Relaxed structures: Fm-3m SrCl2(111) on P-3m1 SrMg2Bi2(0001)

1 cell of SrCl2(111) on 1 of SrMg2Bi2(0001), with [1-10] along [11-20]; the film is strained by −2.6% and −2.6% in the plane and +3.6% along its normal. The learned potential PET-MAD placed the film on the substrate, for up to three pairs of terminations. DFT then relaxed up to 6 Å on each side of the interface, with the rest of the substrate held and the rest of the film rigid, and the same atoms of each slab alone.

The interface (6 Bi, 10 Cl, 6 Mg and 8 Sr atoms), relaxed in r2SCAN+rVV10:
30
Lattice="4.7958 0 0 -2.3979 4.1533 0 0 0 56" pbc="T T F"
Mg 2.395 1.388 6.704
Bi 0 2.771 7.276
Sr 0.004 0.002 9.404
Bi 2.398 1.384 11.434
Mg 0 2.769 12.395
Mg 2.398 1.384 14.385
Bi 0 2.769 15.345
Sr 0 0 17.359
Bi 2.398 1.384 19.373
Mg 0 2.769 20.334
Mg 2.398 1.384 22.324
Bi 0 2.769 23.285
Sr -0.001 0.003 25.299
Bi 2.397 1.39 27.411
Mg 0 2.774 28.041
Cl -0.005 2.784 30.521
Sr 2.394 1.399 31.45
Cl -0.004 0.015 32.54
Cl 2.393 1.401 34.527
Sr -0.005 0.017 35.604
Cl -0.005 2.786 36.678
Cl -0.005 0.017 38.695
Sr -0.005 2.786 39.768
Cl 2.393 1.402 40.842
Cl -0.005 2.786 42.859
Sr 2.393 1.402 43.933
Cl -0.003 0.018 45.003
Cl 2.375 1.391 47
Sr 4.772 0.005 48.074
Cl -0.02 2.777 49.242

The strained slab of Fm-3m SrCl2(111) alone (10 Cl and 5 Sr atoms), relaxed in r2SCAN+rVV10:
15
Lattice="4.7958 0 0 -2.3979 4.1533 0 0 0 32" pbc="T T F"
Cl 0.001 2.797 6.522
Sr 2.393 1.417 7.7
Cl -0.002 0.031 8.774
Cl 2.395 1.414 10.769
Sr -0.002 0.03 11.84
Cl -0.002 2.799 12.914
Cl -0.002 0.03 14.931
Sr -0.002 2.799 16.004
Cl 2.396 1.414 17.078
Cl -0.002 2.799 19.095
Sr 2.396 1.414 20.168
Cl 0 0.031 21.239
Cl 2.377 1.403 23.236
Sr 4.775 0.018 24.31
Cl -0.018 2.79 25.478
